Relaxed point defects in Ga8As7P (F-43m)

Each is one defect in a periodic cell, named by the atoms that it adds and removes. Nearby atoms may have rearranged, and its site needn't be the most stable one. Unless it was free, the lattice is the bulk crystal's, which may come from another functional.

One interstitial H atom (As28Ga32HP4, charge +1), loosely relaxed in r2SCAN:
65
Lattice="0 11.2782 0 -11.2782 0 0 0 0 11.2782" pbc="T T T"
P -5.653 0.003 0.009
P -11.266 5.625 0.016
As -5.638 5.637 0.018
As -2.813 8.462 0.012
Ga -9.87 1.404 1.409
Ga -4.246 1.367 1.358
Ga -7.059 4.217 1.402
Ga -1.39 4.247 1.38
Ga -9.897 7.028 1.371
Ga -4.222 7.053 1.416
Ga -7.027 9.883 1.382
Ga -1.403 9.872 1.416
As -2.818 0.002 2.816
As -5.652 2.772 2.775
As -0.006 2.817 2.812
As -8.488 5.627 2.79
As -2.821 5.634 2.821
As -5.635 8.458 2.823
As 0.001 8.452 2.819
As -8.46 11.265 2.814
Ga -7.057 1.399 4.22
Ga -1.383 1.389 4.247
Ga -9.875 4.221 4.22
Ga -4.238 4.167 4.17
Ga -7.085 7.04 4.188
Ga -1.388 7.025 4.225
Ga -9.889 9.886 4.248
Ga -4.245 9.894 4.223
P -5.837 5.419 5.452
P -11.264 0.011 5.621
As -5.637 0.013 5.641
As -8.498 2.778 5.626
As -2.822 2.817 5.637
As -11.263 5.64 5.642
As -8.455 8.454 5.639
As -2.755 8.522 5.602
H -5 6.192 6.263
Ga -9.91 1.369 7.032
Ga -7.104 4.168 7.05
Ga -1.398 4.23 7.026
Ga -7.049 9.884 7.028
Ga -1.334 9.941 7.031
Ga -4.224 1.415 7.053
Ga -9.859 7.052 7.053
Ga -3.883 7.402 7.383
As -2.818 0.004 8.46
As -5.647 2.809 8.463
As -0.01 2.817 8.45
As -8.467 5.626 8.461
As -2.762 5.619 8.522
As -11.271 8.458 8.461
As -5.666 8.514 8.521
As -8.46 11.271 8.453
Ga -7.037 1.376 9.896
Ga -1.408 1.413 9.867
Ga -9.904 4.24 9.892
Ga -4.257 4.229 9.879
Ga -7.049 7.015 9.88
Ga -1.335 7.034 9.944
Ga -9.862 9.868 9.868
Ga -4.243 9.935 9.939
As -8.468 2.812 11.274
As -2.825 2.821 11.266
As -8.453 8.45 11.268
As 0 11.276 11.275

One interstitial H atom (As28Ga32HP4, charge -1), loosely relaxed in r2SCAN:
65
Lattice="0 11.2782 0 -11.2782 0 0 0 0 11.2782" pbc="T T T"
As -2.801 2.817 0.015
As -8.456 8.474 0.015
Ga -9.849 1.425 1.398
Ga -4.232 1.377 1.396
Ga -7.025 4.247 1.384
Ga -1.353 4.272 1.366
Ga -9.897 7.046 1.397
Ga -4.214 7.059 1.397
Ga -7.002 9.922 1.365
Ga -1.398 9.878 1.407
As -8.444 0.013 2.809
As -11.259 2.833 2.809
As -5.627 2.819 2.792
As -8.454 5.648 2.789
As -2.79 5.657 2.8
As -5.618 8.483 2.798
As -0.018 8.463 2.84
As -2.813 11.259 2.84
Ga -7.042 1.431 4.22
Ga -1.369 1.391 4.238
Ga -9.841 4.235 4.219
Ga -4.237 4.257 4.197
Ga -7.018 7.038 4.197
Ga -9.884 9.904 4.239
Ga -1.462 7.096 4.28
Ga -4.182 9.815 4.277
P -5.671 5.605 5.516
As -5.616 0.017 5.613
As -8.448 2.827 5.642
As -2.801 2.84 5.621
As -11.26 5.658 5.611
As -8.436 8.472 5.622
P -0.01 11.265 5.626
As -2.933 8.346 5.776
Ga -9.895 1.379 6.993
Ga -4.21 1.419 7.035
Ga -1.354 4.228 7.033
Ga -6.974 4.302 7.023
Ga -9.859 7.064 7.034
Ga -7.048 9.922 7.032
Ga -1.415 9.858 6.987
Ga -4.567 6.708 7.326
H -5.518 5.758 8.257
As -8.459 0.031 8.449
As -2.792 0.018 8.442
As -11.245 2.814 8.448
As -5.611 2.825 8.443
As -8.452 5.665 8.443
As -11.255 8.484 8.445
As -2.707 5.608 8.488
As -5.667 8.569 8.486
Ga -4.194 4.244 9.845
Ga -7.03 7.08 9.844
Ga -6.996 1.404 9.873
Ga -1.395 1.428 9.863
Ga -9.875 4.28 9.871
Ga -1.333 7.041 9.889
Ga -9.845 9.882 9.863
Ga -4.235 9.942 9.889
As -11.263 0.011 11.271
P -5.616 0.031 11.273
As -8.443 2.835 11.256
P -11.244 5.661 11.275
As -5.617 5.658 11.256
As -2.802 8.473 11.258

Zn in place of one Ga atom (As56Ga63P8Zn, charge -1), relaxed in r2SCAN:
128
Lattice="-11.2782 0 11.2782 0 11.2782 11.2782 -11.2782 11.2782 0" pbc="T T T"
As -2.821 2.82 0
As -8.461 8.459 0.003
As -2.818 0.007 2.814
As -11.27 8.46 2.813
As -5.638 8.458 2.818
Ga -4.254 4.253 4.251
Ga -7.024 7.022 4.252
Ga -9.895 9.898 4.253
Ga -12.658 12.661 4.253
As -2.819 2.82 5.638
P -5.639 5.639 5.638
As -8.457 8.459 5.637
P -11.272 11.283 5.637
As -8.461 14.095 5.643
As -14.103 8.447 5.656
Ga -7.025 4.253 7.022
Ga -4.254 7.023 7.022
Ga -9.876 7.053 7.049
Ga -12.671 9.884 6.99
Ga -15.503 12.68 7.05
Ga -9.894 12.662 7.016
Ga -12.684 15.504 7.05
Ga -7.051 9.872 7.05
As -16.896 8.446 8.449
As -8.462 0.007 8.457
As -11.274 2.819 8.454
As -5.638 2.819 8.457
As -8.458 5.641 8.456
As -2.817 5.641 8.46
As -11.29 8.458 8.455
As -5.637 8.46 8.459
As 0.001 8.458 8.458
As -14.098 11.265 8.455
As -8.46 11.283 8.461
As -11.273 14.095 8.461
Ga -9.897 4.256 9.894
Ga -12.673 6.994 9.881
Ga -7.052 7.051 9.87
Ga -15.563 9.885 9.883
Ga -9.872 9.86 9.859
Ga -4.254 9.9 9.898
Ga -18.301 12.66 9.897
Ga -12.695 12.682 9.858
Ga -7.013 12.669 9.889
Ga -15.505 15.504 9.87
Ga -9.885 15.542 9.887
Ga -12.655 18.301 9.899
As -11.277 0.003 11.276
As -8.458 2.822 11.277
P -11.275 5.64 11.28
As -14.097 8.46 11.264
As -8.46 8.462 11.281
As -2.818 8.459 11.277
P -16.918 11.282 11.282
As -11.276 11.279 11.275
P -5.641 11.281 11.282
As -14.094 14.095 11.28
As -8.456 14.099 11.276
As -16.914 16.92 11.28
P -11.274 16.914 11.281
Ga -12.66 4.256 12.657
Ga -9.895 7.016 12.659
Ga -15.505 7.052 12.675
Ga -18.302 9.897 12.66
Ga -12.693 9.862 12.681
Ga -7.013 9.887 12.67
Ga -21.144 12.692 12.69
Ga -15.538 12.661 12.66
Ga -9.864 12.69 12.688
Ga -4.247 12.663 12.659
Ga -18.328 15.507 12.693
Ga -12.667 15.541 12.668
Ga -7.041 15.513 12.683
Ga -15.503 18.331 12.701
Ga -9.893 18.307 12.66
Ga -12.686 21.149 12.691
As -11.278 2.823 14.097
As -14.099 5.641 14.095
As -8.461 5.646 14.093
As -11.272 8.463 14.094
As -19.734 11.28 14.098
As -14.093 11.282 14.094
As -8.455 11.278 14.097
As -16.911 14.094 14.093
As -11.277 14.1 14.097
As -5.639 14.094 14.095
As -14.094 16.92 14.11
As -8.461 16.916 14.094
As -16.912 19.737 14.111
Ga -12.684 7.051 15.502
Ga -15.504 9.871 15.502
Ga -9.884 9.889 15.54
Ga -18.328 12.695 15.505
Ga -12.664 12.67 15.539
Ga -7.04 12.681 15.514
Ga -21.139 15.507 15.504
Ga -15.556 15.544 15.542
Ga -9.872 15.513 15.513
Ga -18.287 18.274 15.545
Ga -12.698 18.363 15.518
Ga -15.468 21.133 15.52
As -14.095 8.46 16.917
As -16.914 11.281 16.918
P -11.274 11.28 16.913
As -14.094 14.11 16.916
As -8.459 14.094 16.915
As -22.552 16.92 16.918
P -16.918 16.911 16.914
As -11.288 16.92 16.917
As -19.721 19.738 16.919
As -16.911 22.542 16.92
Ga -12.657 9.899 18.301
Ga -15.503 12.705 18.328
Ga -9.895 12.663 18.305
Ga -18.289 15.544 18.276
Ga -21.13 18.331 18.329
Zn -15.553 18.284 18.277
Ga -12.702 15.524 18.358
Ga -18.311 21.133 18.362
As -14.098 11.28 19.735
As -16.915 14.11 19.737
As -19.723 16.92 19.738
As -14.11 16.94 19.72
Ga -12.687 12.696 21.145
Ga -15.473 15.525 21.128
Ga -18.312 18.362 21.132
Ga -21.141 21.149 21.146
As -16.916 16.919 22.544

Ge in place of one As atom (As55Ga64GeP8, charge -1), relaxed in r2SCAN:
128
Lattice="-11.2782 0 11.2782 0 11.2782 11.2782 -11.2782 11.2782 0" pbc="T T T"
As -5.636 5.638 0.001
As -8.458 8.459 0.001
As -5.632 2.819 2.821
As -8.457 5.641 2.821
As -11.277 8.463 2.82
As -5.642 8.458 2.821
As -14.1 11.278 2.836
Ge -11.281 14.089 2.822
Ga -12.629 12.693 4.228
Ga -4.24 4.257 4.258
Ga -7.021 7.025 4.262
Ga -9.895 9.915 4.254
As -8.457 2.821 5.642
As -11.277 5.639 5.641
P -5.637 5.638 5.637
As -14.099 8.459 5.642
As -8.462 8.465 5.634
As -2.821 8.456 5.641
As -16.916 11.277 5.64
P -11.293 11.274 5.643
As -5.644 11.281 5.637
As -14.102 14.084 5.641
Ga -7.021 4.262 7.025
Ga -4.258 7.023 7.025
Ga -12.651 9.894 7.023
Ga -9.895 12.662 7.003
Ga -12.691 15.507 7.035
Ga -9.862 7.054 7.052
Ga -7.052 9.868 7.051
Ga -15.506 12.699 7.051
As -8.459 0.001 8.46
As -11.276 2.818 8.467
As -5.642 2.821 8.459
As -14.097 5.639 8.463
As -8.461 5.638 8.46
As -2.817 5.639 8.456
As -16.916 8.459 8.458
As -11.28 8.457 8.46
As -5.64 8.459 8.459
As -0.004 8.458 8.459
As -14.098 11.276 8.457
As -8.462 11.284 8.454
As -2.819 11.28 8.464
As -11.278 14.097 8.453
As -5.642 14.098 8.459
As -8.459 16.915 8.456
Ga -9.891 4.256 9.911
Ga -12.648 7.018 9.899
Ga -7.051 7.05 9.868
Ga -15.531 9.896 9.898
Ga -9.862 9.866 9.863
Ga -4.256 9.894 9.895
Ga -18.3 12.67 9.897
Ga -12.688 12.691 9.864
Ga -7.02 12.657 9.893
Ga -15.508 15.512 9.865
Ga -9.897 15.532 9.892
Ga -12.667 18.303 9.894
As -14.096 2.834 11.283
P -11.287 5.638 11.278
As -14.096 8.455 11.277
As -8.46 8.458 11.281
As -2.816 8.464 11.28
As -22.54 11.275 11.278
P -16.918 11.278 11.279
As -11.278 11.276 11.277
P -5.635 11.281 11.28
As -19.733 14.084 11.274
As -14.099 14.099 11.278
As -8.457 14.096 11.276
As -16.919 16.916 11.281
P -11.28 16.918 11.277
Ga -12.623 4.225 12.698
Ga -15.504 7.05 12.701
Ga -9.891 7.006 12.66
Ga -18.301 9.896 12.672
Ga -12.687 9.862 12.693
Ga -7.019 9.894 12.656
Ga -21.175 12.724 12.719
Ga -15.536 12.664 12.664
Ga -9.865 12.688 12.689
Ga -4.238 12.66 12.661
Ga -18.344 15.507 12.689
Ga -12.662 15.534 12.662
Ga -7.046 15.504 12.692
Ga -15.507 18.332 12.685
Ga -9.897 18.303 12.663
Ga -12.689 21.163 12.691
As -14.1 5.638 14.086
As -11.276 8.449 14.099
As -5.641 8.458 14.097
As -19.736 11.277 14.081
As -14.098 11.278 14.099
As -8.457 11.275 14.097
As -16.922 14.097 14.097
As -11.279 14.097 14.098
As -19.735 16.918 14.111
As -14.098 16.918 14.096
Ga -12.693 7.034 15.51
Ga -15.509 9.865 15.511
Ga -9.897 9.891 15.531
Ga -18.346 12.689 15.506
Ga -12.662 12.66 15.536
Ga -7.047 12.691 15.505
Ga -21.18 15.477 15.471
Ga -15.536 15.531 15.531
Ga -9.866 15.507 15.507
Ga -18.301 18.297 15.524
Ga -12.688 18.332 15.505
Ga -15.506 21.145 15.496
As -8.459 8.455 16.915
P -11.28 11.275 16.919
As -19.739 14.113 16.915
As -14.098 14.096 16.918
As -22.544 16.918 16.92
P -16.919 16.914 16.916
Ga -12.669 9.893 18.304
Ga -15.509 12.686 18.332
Ga -9.897 12.664 18.303
Ga -18.304 15.521 18.297
Ga -12.687 15.503 18.334
Ga -21.155 18.328 18.329
Ga -15.533 18.295 18.299
Ga -18.332 21.146 18.326
Ga -15.503 15.493 21.148
Ga -18.329 18.325 21.147
Ga -21.155 21.145 21.145
Ga -12.69 12.688 21.164

Ge in place of one As atom (As55Ga64GeP8, atomic moments summing to 0.7 μB), relaxed in r2SCAN:
128
Lattice="-11.2782 0 11.2782 0 11.2782 11.2782 -11.2782 11.2782 0" pbc="T T T"
As -5.638 5.638 0.002
As -8.462 8.461 0.001
As -5.639 2.821 2.82
Ge -0.007 2.828 2.823
As -8.462 5.643 2.822
As -11.279 8.463 2.82
As -5.643 8.459 2.823
As -14.102 11.281 2.829
Ga -12.627 12.662 4.23
Ga -4.247 4.255 4.253
Ga -7.023 7.021 4.26
Ga -9.897 9.902 4.258
As -5.639 0.004 5.635
As -8.461 2.824 5.642
As -2.818 2.814 5.633
As -11.281 5.643 5.642
P -5.638 5.639 5.638
As -14.101 8.46 5.642
As -8.461 8.461 5.636
As -2.826 8.46 5.641
P -11.29 11.269 5.647
As -5.649 11.284 5.637
Ga -7.023 4.259 7.022
Ga -4.258 7.019 7.024
Ga -12.658 9.889 7.026
Ga -15.505 12.685 7.049
Ga -9.897 12.661 7.008
Ga -12.687 15.502 7.036
Ga -9.866 7.052 7.053
Ga -7.053 9.865 7.051
As -8.467 0.005 8.461
As -11.279 2.823 8.466
As -5.643 2.824 8.459
As -14.101 5.642 8.462
As -8.462 5.638 8.459
As -2.819 5.637 8.456
As -16.922 8.463 8.459
As -11.283 8.459 8.46
As -5.642 8.458 8.459
As -0.003 8.46 8.459
As -14.099 11.278 8.462
As -8.462 11.285 8.455
As -2.824 11.279 8.462
As -11.279 14.098 8.456
As -5.644 14.098 8.459
As -8.461 16.918 8.46
Ga -9.901 4.261 9.907
Ga -12.658 7.021 9.896
Ga -7.053 7.045 9.869
Ga -15.537 9.893 9.897
Ga -9.865 9.864 9.863
Ga -4.258 9.891 9.895
Ga -18.305 12.657 9.898
Ga -12.69 12.691 9.867
Ga -7.022 12.656 9.894
Ga -15.509 15.506 9.868
Ga -9.899 15.532 9.894
Ga -12.666 18.301 9.892
As -14.102 2.833 11.281
As -8.467 2.817 11.281
P -11.293 5.647 11.275
As -14.1 8.461 11.278
As -8.459 8.461 11.279
As -2.821 8.459 11.278
As -22.552 11.28 11.279
P -16.92 11.281 11.281
As -11.28 11.277 11.277
P -5.637 11.28 11.278
As -14.1 14.102 11.28
As -8.461 14.097 11.276
As -16.924 16.914 11.284
P -11.283 16.921 11.276
Ga -12.631 4.227 12.685
Ga -15.506 7.048 12.697
Ga -9.895 7.008 12.658
Ga -18.299 9.889 12.666
Ga -12.689 9.862 12.693
Ga -7.021 9.894 12.658
Ga -21.177 12.693 12.717
Ga -15.536 12.662 12.665
Ga -9.869 12.687 12.689
Ga -4.247 12.661 12.659
Ga -18.346 15.503 12.697
Ga -12.662 15.534 12.662
Ga -7.053 15.503 12.691
Ga -15.51 18.327 12.688
Ga -9.9 18.299 12.663
Ga -12.695 21.15 12.689
As -14.103 5.64 14.088
As -11.278 8.452 14.099
As -5.643 8.459 14.098
As -19.736 11.273 14.088
As -14.099 11.28 14.1
As -8.46 11.276 14.096
As -16.92 14.1 14.098
As -11.281 14.099 14.099
As -19.737 16.928 14.113
As -14.1 16.918 14.097
Ga -12.696 7.034 15.508
Ga -15.511 9.866 15.509
Ga -9.901 9.893 15.532
Ga -18.345 12.691 15.506
Ga -12.662 12.659 15.537
Ga -7.054 12.691 15.504
Ga -21.176 15.47 15.475
Ga -15.537 15.533 15.535
Ga -9.87 15.506 15.508
Ga -18.303 18.3 15.532
Ga -12.691 18.328 15.505
Ga -15.508 21.138 15.498
As -8.463 8.464 16.918
P -11.282 11.277 16.922
As -19.738 14.114 16.922
As -14.1 14.098 16.917
As -22.545 16.923 16.918
P -16.921 16.919 16.919
Ga -12.669 9.892 18.305
Ga -15.511 12.685 18.33
Ga -9.902 12.665 18.302
Ga -18.303 15.524 18.301
Ga -12.692 15.503 18.333
Ga -21.153 18.324 18.328
Ga -15.536 18.295 18.301
Ga -18.333 21.146 18.328
Ga -15.507 15.491 21.145
Ga -18.33 18.321 21.148
Ga -21.156 21.139 21.146
Ga -12.697 12.689 21.158

One interstitial H atom (As14Ga16HP2), relaxed in r2SCAN with the lattice free:
33
Lattice="-5.6812 0 5.6811 0.0126 -0.0329 11.375 -11.3951 11.394 11.3294" pbc="T T T"
H -0.643 0.528 5.003
As -2.905 2.896 5.681
Ga -4.26 1.367 7.068
As -5.647 2.896 8.422
Ga -7.398 1.738 9.61
Ga -1.408 1.393 9.92
Ga -7.106 7.096 9.902
Ga -9.959 9.943 9.923
As -8.524 8.514 11.325
Ga -9.972 7.071 12.717
Ga -12.767 9.943 12.73
Ga -4.239 1.398 12.77
Ga -7.086 4.267 12.758
As -5.681 2.817 14.177
As -8.521 5.673 14.168
As -11.365 8.514 14.166
Ga -9.932 4.267 15.603
Ga -4.315 4.295 15.619
Ga -7.066 7.041 15.624
Ga -9.893 9.878 15.591
As -8.513 2.817 17.008
As -11.361 5.68 17.01
P -11.174 11.135 17.196
Ga -7.071 4.295 18.374
Ga -9.927 7.076 18.444
Ga -12.78 9.878 18.478
As -14.215 11.358 19.837
As -8.513 5.646 19.858
As -11.347 8.473 19.883
P -11.361 5.671 22.691
As -14.169 8.473 22.705
As -11.386 11.349 22.666
As -14.243 11.311 25.49

One As vacancy (As27Ga32P4, charge +1), loosely relaxed in r2SCAN:
63
Lattice="0 11.2783 0 -11.2783 0 0 0 0 11.2783" pbc="T T T"
As -2.826 2.826 0.034
As -5.675 5.628 0.004
As -8.469 8.518 0.018
Ga -9.933 1.091 1.064
Ga -4.288 1.361 1.361
Ga -7.076 4.186 1.41
Ga -1.336 4.24 1.39
Ga -9.867 7.017 1.351
Ga -4.244 6.992 1.431
Ga -6.985 9.858 1.419
Ga -1.687 9.59 1.686
As -11.226 2.675 2.667
As -5.628 2.815 2.812
As -8.458 5.63 2.807
As -2.79 5.612 2.822
As -11.232 8.436 2.841
As -8.467 11.259 2.761
As -2.857 0.027 2.856
As -5.614 8.427 2.851
Ga -7.064 1.415 4.19
Ga -1.336 1.399 4.233
Ga -9.858 4.167 4.161
Ga -4.242 4.248 4.252
Ga -7.032 7.008 4.267
Ga -1.408 7.025 4.252
Ga -4.243 9.847 4.286
Ga -9.866 9.925 4.259
P -11.269 0.003 5.633
As -8.448 2.818 5.624
As -2.795 2.814 5.621
As -11.246 5.637 5.64
P -5.618 5.645 5.632
As -8.457 8.469 5.646
As -5.674 11.274 5.649
As -2.789 8.455 5.665
Ga -9.866 1.368 7.004
Ga -4.23 1.429 7.023
Ga -1.413 4.247 7.03
Ga -7.015 4.278 6.999
Ga -4.241 7.025 7.028
Ga -1.336 9.887 7.037
Ga -9.858 7.117 7.11
Ga -7.075 9.867 7.089
As -11.226 2.847 8.429
As -5.622 2.844 8.434
As -8.48 0.022 8.5
As -8.448 5.653 8.459
As -2.795 5.655 8.464
As -5.629 8.463 8.461
As -2.828 11.242 8.451
As -11.226 8.61 8.602
Ga -1.564 1.6 9.676
Ga -4.23 4.254 9.849
Ga -7.004 1.417 9.859
Ga -9.866 4.272 9.907
Ga -1.336 7.043 9.878
Ga -7.066 7.088 9.863
Ga -4.29 9.915 9.915
Ga -9.937 10.217 10.187
As -2.857 8.421 11.248
P -5.662 0 11.277
As -8.479 2.777 11.254
P -11.269 5.643 11.273

One As vacancy (As55Ga64P8, charge +3), relaxed in r2SCAN:
127
Lattice="-11.2783 0 11.2783 0 11.2783 11.2783 -11.2783 11.2783 0" pbc="T T T"
As -2.845 2.843 0.046
As -5.638 5.638 0.015
As -8.434 8.432 0.053
As -2.845 0.044 2.846
As -5.646 2.821 2.828
As -0.045 2.843 2.846
As -8.452 5.626 2.83
As -2.823 5.64 2.825
As -11.229 8.43 2.85
As -5.632 8.447 2.829
As -8.434 11.226 2.849
Ga -4.255 4.252 4.258
Ga -7.019 7.015 4.261
Ga -9.903 9.899 4.32
Ga -12.652 12.649 4.318
As -5.64 0.01 5.64
As -8.455 2.821 5.636
As -2.826 2.821 5.648
As -11.267 5.639 5.642
P -5.639 5.631 5.641
As -0.014 5.639 5.639
As -8.452 8.445 5.649
As -2.827 8.448 5.634
As -5.64 11.262 5.641
As -14.097 8.459 5.651
P -11.275 11.277 5.67
As -8.462 14.094 5.65
Ga -7.023 4.252 7.024
Ga -4.258 7.016 7.022
Ga -12.667 9.891 7.041
Ga -9.891 12.666 7.044
Ga -9.876 7.056 7.064
Ga -7.06 9.871 7.061
Ga -15.498 12.68 7.062
Ga -12.684 15.495 7.059
As -8.436 0.042 8.436
As -11.236 2.845 8.434
As -0.051 8.433 8.435
As -2.848 11.228 8.434
As -5.635 2.821 8.455
As -14.099 5.648 8.461
As -8.456 5.639 8.456
As -2.829 5.626 8.453
As -5.648 8.446 8.453
As -16.909 8.459 8.462
As -11.282 8.462 8.464
As -14.095 11.274 8.464
As -8.464 11.276 8.465
As -11.279 14.092 8.465
As -5.65 14.094 8.463
As -8.463 16.909 8.464
Ga -9.909 4.313 9.909
Ga -12.668 7.039 9.891
Ga -7.064 7.057 9.877
Ga -15.519 9.89 9.892
Ga -9.873 9.87 9.874
Ga -4.317 9.901 9.904
Ga -18.243 12.648 9.908
Ga -12.688 12.684 9.873
Ga -7.042 12.666 9.892
Ga -15.501 15.495 9.876
Ga -9.891 15.515 9.893
Ga -12.656 18.238 9.904
As -8.436 2.845 11.235
As -2.848 8.432 11.23
As -5.642 5.639 11.267
P -11.28 5.669 11.281
As -14.094 8.462 11.278
As -8.464 8.462 11.283
P -16.89 11.275 11.283
As -11.279 11.278 11.279
P -5.668 11.277 11.276
As -14.096 14.093 11.282
As -8.464 14.092 11.28
P -11.278 16.889 11.28
Ga -12.65 4.311 12.652
Ga -9.89 7.039 12.668
Ga -15.495 7.057 12.684
Ga -18.242 9.901 12.657
Ga -12.685 9.871 12.686
Ga -7.039 9.891 12.667
Ga -4.315 12.649 12.653
Ga -15.518 12.666 12.668
Ga -9.872 12.684 12.688
Ga -18.303 15.533 12.715
Ga -12.667 15.516 12.667
Ga -7.058 15.495 12.685
Ga -9.903 18.237 12.658
Ga -15.534 18.302 12.715
Ga -20.847 12.983 12.991
Ga -12.989 20.839 12.991
As -8.461 5.648 14.099
As -11.276 8.463 14.094
As -5.651 8.46 14.098
As -14.095 11.278 14.095
As -8.464 11.273 14.094
As -16.909 14.096 14.098
As -11.281 14.093 14.096
As -14.097 16.907 14.097
Ga -12.682 7.059 15.496
Ga -15.498 9.873 15.499
Ga -9.891 9.89 15.519
Ga -18.303 12.712 15.535
Ga -12.668 12.666 15.518
Ga -7.061 12.68 15.498
Ga -21.124 15.532 15.535
Ga -15.541 15.54 15.54
Ga -9.875 15.495 15.502
Ga -18.296 18.296 15.542
Ga -12.714 18.301 15.535
Ga -15.533 21.12 15.534
As -8.461 8.459 16.91
P -11.283 11.276 16.889
As -14.098 14.096 16.909
P -16.921 16.914 16.921
Ga -12.655 9.901 18.243
Ga -9.908 12.648 18.243
Ga -15.534 12.713 18.303
Ga -18.3 15.537 18.301
Ga -12.715 15.533 18.302
Ga -21.125 18.303 18.305
Ga -15.542 18.295 18.297
Ga -18.303 21.122 18.303
Ga -12.989 12.983 20.848
Ga -20.851 20.844 20.853
Ga -15.533 15.532 21.124
Ga -18.304 18.302 21.126

One As vacancy (As55Ga64P8, charge +2, atomic moments summing to 0.4 μB), relaxed in r2SCAN:
127
Lattice="-11.2783 0 11.2783 0 11.2783 11.2783 -11.2783 11.2783 0" pbc="T T T"
As -2.843 2.831 0.046
As -5.648 5.637 0.01
As -8.461 8.448 0.03
As -2.813 0.02 2.813
As -0.039 2.829 2.842
As -2.828 5.633 2.827
As -11.246 8.448 2.826
As -5.64 8.443 2.829
As -8.433 11.225 2.855
Ga -4.26 4.244 4.259
Ga -7.027 7.011 4.26
Ga -9.907 9.884 4.297
Ga -12.666 12.644 4.294
As -5.642 -0.001 5.641
As -11.273 5.639 5.636
P -5.645 5.626 5.642
As -0.013 5.638 5.649
As -8.458 8.443 5.648
As -2.832 8.441 5.637
As -14.099 8.456 5.644
As -5.643 11.257 5.645
As -14.105 14.092 5.646
P -11.282 11.272 5.659
As -8.463 14.092 5.65
Ga -7.028 4.245 7.027
Ga -4.263 7.009 7.025
Ga -12.672 9.887 7.039
Ga -9.897 12.661 7.04
Ga -9.875 7.047 7.062
Ga -7.063 9.859 7.061
Ga -15.508 12.681 7.058
Ga -12.694 15.492 7.058
As -11.243 2.832 8.443
As -2.857 11.217 8.43
As -8.476 0.01 8.476
As -14.102 5.643 8.46
As -8.463 5.63 8.461
As -2.831 5.623 8.455
As -5.652 8.441 8.456
As -0.033 8.446 8.46
As -16.918 8.456 8.462
As -11.283 8.458 8.465
As -14.1 11.274 8.466
As -8.465 11.273 8.464
As -16.922 14.091 8.46
As -11.282 14.092 8.466
As -5.649 14.092 8.463
As -8.466 16.912 8.466
Ga -9.909 4.287 9.912
Ga -12.67 7.033 9.895
Ga -7.064 7.047 9.875
Ga -15.529 9.889 9.895
Ga -9.875 9.866 9.874
Ga -4.3 9.879 9.907
Ga -18.276 12.64 9.897
Ga -12.691 12.683 9.874
Ga -7.04 12.66 9.897
Ga -15.508 15.491 9.871
Ga -9.898 15.522 9.898
Ga -12.667 18.262 9.892
As -8.446 2.828 11.247
As -2.826 8.447 11.245
As -5.637 5.639 11.273
P -11.284 5.654 11.284
As -14.101 8.457 11.281
As -8.465 8.457 11.282
P -16.91 11.271 11.285
As -11.282 11.274 11.282
P -5.659 11.272 11.28
As -14.099 14.091 11.282
As -8.466 14.092 11.281
P -11.282 16.904 11.281
Ga -12.656 4.288 12.661
Ga -15.504 7.049 12.688
Ga -9.894 7.032 12.671
Ga -18.273 9.88 12.657
Ga -12.691 9.866 12.69
Ga -7.038 9.887 12.67
Ga -4.295 12.643 12.669
Ga -15.528 12.66 12.666
Ga -9.874 12.683 12.69
Ga -18.313 15.521 12.71
Ga -12.667 15.521 12.666
Ga -7.059 15.495 12.691
Ga -15.512 18.323 12.705
Ga -9.894 18.266 12.665
Ga -12.773 21.038 12.77
Ga -20.915 12.896 12.93
As -8.46 5.643 14.103
As -11.282 8.457 14.1
As -5.645 8.457 14.098
As -14.1 11.274 14.099
As -8.466 11.274 14.099
As -16.914 14.094 14.103
As -11.283 14.091 14.098
As -5.647 14.093 14.104
As -14.098 16.912 14.097
As -8.457 16.904 14.106
Ga -12.689 7.049 15.503
Ga -15.503 9.862 15.501
Ga -9.896 9.889 15.529
Ga -18.309 12.701 15.533
Ga -12.667 12.659 15.526
Ga -7.059 12.68 15.506
Ga -21.132 15.523 15.531
Ga -15.538 15.54 15.538
Ga -9.872 15.493 15.505
Ga -18.298 18.299 15.542
Ga -12.705 18.323 15.511
Ga -15.51 21.127 15.509
As -8.463 8.456 16.917
P -11.286 11.272 16.908
As -14.102 14.094 16.914
As -8.461 14.092 16.92
P -16.923 16.913 16.922
Ga -12.657 9.876 18.268
Ga -9.894 12.64 18.274
Ga -15.531 12.702 18.31
Ga -18.306 15.535 18.306
Ga -12.711 15.522 18.312
Ga -21.136 18.321 18.326
Ga -15.542 18.298 18.298
Ga -18.331 21.128 18.331
Ga -12.944 12.907 20.902
Ga -15.528 15.521 21.131
Ga -18.327 18.32 21.135
Ga -21.092 21.051 21.089
